Relaxed structures: P21/c Ca3WO6(001) on Fd-3m C(100)

1 cell of Ca3WO6(001) on 5 of C(100), with [100] along [01-3]; the film is strained by +2.0% and −3.2% in the plane and +0.7% along its normal. The learned potential PET-MAD placed the film on the substrate, for up to three pairs of terminations. DFT then relaxed up to 6 Å on each side of the interface, with the rest of the substrate held and the rest of the film rigid, and the same atoms of each slab alone.

The interface (80 C, 15 Ca, 10 H, 30 O and 5 W atoms), relaxed in r2SCAN+rVV10:
140
Lattice="2.5165 5.0329 0 -5.0329 2.5165 0 0 0 48" pbc="T T F"
H -0.246 1.26 6.836
H -2.762 3.776 6.836
H -0.246 3.776 6.836
H -2.762 6.292 6.836
H -0.246 6.293 6.836
H -1.362 1.256 7.601
H -3.878 3.772 7.601
H -1.362 3.772 7.601
H 1.154 3.772 7.601
H -1.362 6.288 7.601
C -2.368 1.259 7.853
C 0.148 1.259 7.853
C -2.368 3.776 7.853
C 0.148 3.776 7.853
C -2.368 6.292 7.853
C -2.522 2.517 8.688
C -0.005 2.517 8.688
C -2.522 5.034 8.688
C -0.005 5.033 8.688
C 2.511 5.034 8.688
C -3.776 2.517 9.587
C -1.26 2.517 9.587
C 1.256 2.517 9.587
C -1.26 5.033 9.587
C 1.256 5.033 9.587
C -1.258 1.258 10.47
C -3.774 3.774 10.47
C -1.258 3.775 10.47
C 1.259 3.775 10.47
C -1.258 6.291 10.47
C -2.517 1.258 11.358
C 0 1.258 11.358
C -2.517 3.774 11.358
C 0 3.774 11.358
C -2.517 6.291 11.358
C 0 0 12.244
C -2.517 2.517 12.244
C 0 2.517 12.244
C -2.517 5.033 12.244
C 0 5.033 12.244
C -3.775 2.517 13.134
C -1.258 2.517 13.134
C 1.258 2.517 13.134
C -1.258 5.033 13.134
C 1.258 5.033 13.134
C -1.258 1.258 14.024
C -3.775 3.775 14.024
C -1.258 3.775 14.024
C 1.258 3.775 14.024
C -1.258 6.291 14.024
C -2.516 1.258 14.913
C 0 1.258 14.913
C -2.517 3.775 14.913
C 0 3.775 14.913
C -2.517 6.291 14.913
C 0 0 15.803
C -2.517 2.517 15.803
C 0 2.517 15.803
C -2.517 5.033 15.803
C 0 5.033 15.803
C -3.775 2.517 16.693
C -1.258 2.517 16.693
C 1.258 2.517 16.693
C -1.258 5.033 16.693
C 1.258 5.033 16.693
C -1.261 1.266 17.59
C -3.777 3.768 17.575
C -1.262 3.775 17.584
C 1.256 3.78 17.572
C -1.256 6.285 17.59
C -2.521 6.28 18.446
C -0.002 1.276 18.454
C -2.521 3.738 18.476
C 0.003 3.806 18.471
C 0.005 6.285 18.518
C -0.002 0.002 19.298
C 0.014 2.59 19.332
C -2.533 4.973 19.312
C -2.536 2.489 19.431
C 0.017 5.046 19.434
C -3.762 5.034 20.209
C -3.863 2.484 20.282
C -1.185 2.519 20.306
C -1.311 5.042 20.274
C 1.359 5.037 20.307
C -4.203 3.812 21.034
C -0.733 1.289 21.13
C 1.716 3.728 21.082
C -1.363 3.779 21.084
C -1.704 6.272 21.082
O -1.666 3.795 22.291
O 1.105 3.561 22.387
Ca -0.179 5.692 22.861
W 0.606 1.694 23.084
O -3.881 2.557 23.488
O -0.989 1.592 24.013
O -3.56 4.877 24.697
Ca 1.899 4.506 25.029
Ca -1.998 3.249 25.14
O -0.426 4.96 25.186
O -3.921 2.186 26.453
O -1.358 1.614 26.697
Ca 0.818 1.87 26.986
W -0.411 5.648 26.994
O -2.045 4.707 27.403
O 0.551 4.078 27.542
O -0.4 6.328 28.792
Ca -1.394 3.042 28.961
Ca -2.724 6.667 29.03
O 0.276 1.389 29.2
O -2.382 4.478 30.459
O 0.624 3.691 30.572
W 0.808 1.835 31
Ca -0.45 5.609 31.001
O -4.039 2.497 31.431
O -1.033 1.71 31.543
O -3.693 4.798 32.802
Ca -2.025 3.144 33.039
Ca 1.825 4.552 32.972
O -0.5 4.89 33.211
O -3.969 2.109 34.462
O -1.376 1.506 34.576
Ca 0.796 1.814 35.01
W -0.462 5.587 35.011
O -2.065 4.637 35.445
O 0.528 4.033 35.562
O -0.424 6.291 36.799
Ca -1.418 3.001 36.994
Ca -2.746 6.651 37.047
O 0.29 1.373 37.184
O 0.659 3.641 38.644
O -2.385 4.349 38.596
W 0.751 1.738 39.019
Ca -0.463 5.612 39.021
O -4.23 2.389 39.342
O -1.097 1.758 39.456
Ca -1.851 3.382 40.838
Ca 1.628 4.299 40.802
O -3.812 4.59 40.849
O -0.424 4.952 41.169

The strained slab of P21/c Ca3WO6(001) alone (15 Ca, 30 O and 5 W atoms), relaxed in r2SCAN+rVV10:
50
Lattice="2.5165 5.0329 0 -5.0329 2.5165 0 0 0 32" pbc="T T F"
O -2.606 4.505 6.559
O 0.491 3.73 7.128
Ca -0.614 5.664 7.123
W 0.908 2.006 7.538
O -0.953 1.553 7.686
O -3.866 2.605 7.878
Ca -1.937 3.073 9.237
Ca 1.836 4.709 9.219
O -3.531 4.909 9.214
O -0.535 4.985 9.461
O -1.311 1.53 10.794
O -3.924 2.182 10.766
Ca 0.852 1.858 11.349
W -0.445 5.644 11.269
O 0.577 4.106 11.83
O -2.019 4.709 11.762
O -0.373 6.356 13.08
Ca -1.367 3.07 13.248
Ca -2.697 6.695 13.317
O 0.302 1.417 13.487
O -2.356 4.506 14.746
O 0.651 3.719 14.859
W 0.835 1.863 15.288
Ca -0.424 5.637 15.289
O -4.012 2.524 15.719
O -1.007 1.738 15.83
O -3.666 4.826 17.089
Ca -1.998 3.172 17.326
Ca 1.851 4.58 17.259
O -0.474 4.918 17.499
O -3.942 2.137 18.75
O -1.349 1.534 18.863
Ca 0.823 1.842 19.298
W -0.435 5.615 19.299
O -2.039 4.665 19.732
O 0.555 4.061 19.849
O -0.397 6.319 21.086
Ca -1.391 3.029 21.282
Ca -2.72 6.679 21.335
O 0.316 1.401 21.472
O 0.685 3.669 22.932
O -2.359 4.377 22.884
W 0.778 1.766 23.306
Ca -0.437 5.64 23.309
O -4.204 2.417 23.63
O -1.071 1.786 23.744
Ca -1.824 3.41 25.126
Ca 1.654 4.327 25.089
O -3.786 4.618 25.137
O -0.398 4.979 25.456

The strained slab of P21/c Ca3WO6(001) alone (15 Ca, 30 O and 5 W atoms), relaxed in r2SCAN+rVV10:
50
Lattice="2.5165 5.0329 0 -5.0329 2.5165 0 0 0 32" pbc="T T F"
O -1.413 3.635 6.549
Ca -2.671 1.897 6.908
Ca 0.668 3.24 6.871
O 1.497 5.385 6.865
O -3.996 4.003 8.254
O -1.874 6.389 8.362
W -0.434 0.363 8.692
Ca -1.783 4.19 8.688
O -1.496 1.942 9.069
O 0.51 4.337 9.123
O 0.155 0.342 10.527
Ca 0.552 2.667 10.724
Ca -0.582 6.386 10.662
O -2.217 4.702 10.905
O -1.643 2.324 12.158
O 0.087 4.351 12.271
Ca -0.511 0.392 12.7
W -1.769 4.167 12.7
O -3.624 3.981 13.13
O -1.895 6.008 13.242
O -1.323 3.635 14.501
Ca -2.976 1.967 14.738
Ca 0.948 3.15 14.671
O 1.286 5.475 14.911
O -4.012 3.911 16.161
O -2.099 6.351 16.275
W -0.534 0.404 16.71
Ca -1.79 4.179 16.709
O -1.484 2.007 17.144
O 0.429 4.447 17.261
O 0.163 0.364 18.511
Ca 0.502 2.688 18.748
Ca -0.607 6.391 18.68
O -2.26 4.722 18.918
O -1.687 2.347 20.177
O 0.042 4.373 20.29
Ca -0.552 0.39 20.658
W -1.79 4.192 20.738
O -3.661 3.943 21.209
O -1.955 6.027 21.229
O -1.338 3.719 22.545
Ca -3.063 2.084 22.789
Ca 0.932 3.034 22.764
O 1.102 5.456 22.795
O -2.268 6.335 24.127
O -3.97 3.75 24.325
W -0.696 0.477 24.469
O -1.399 2.104 24.885
Ca -1.66 4.315 24.875
O 0.624 4.588 25.458
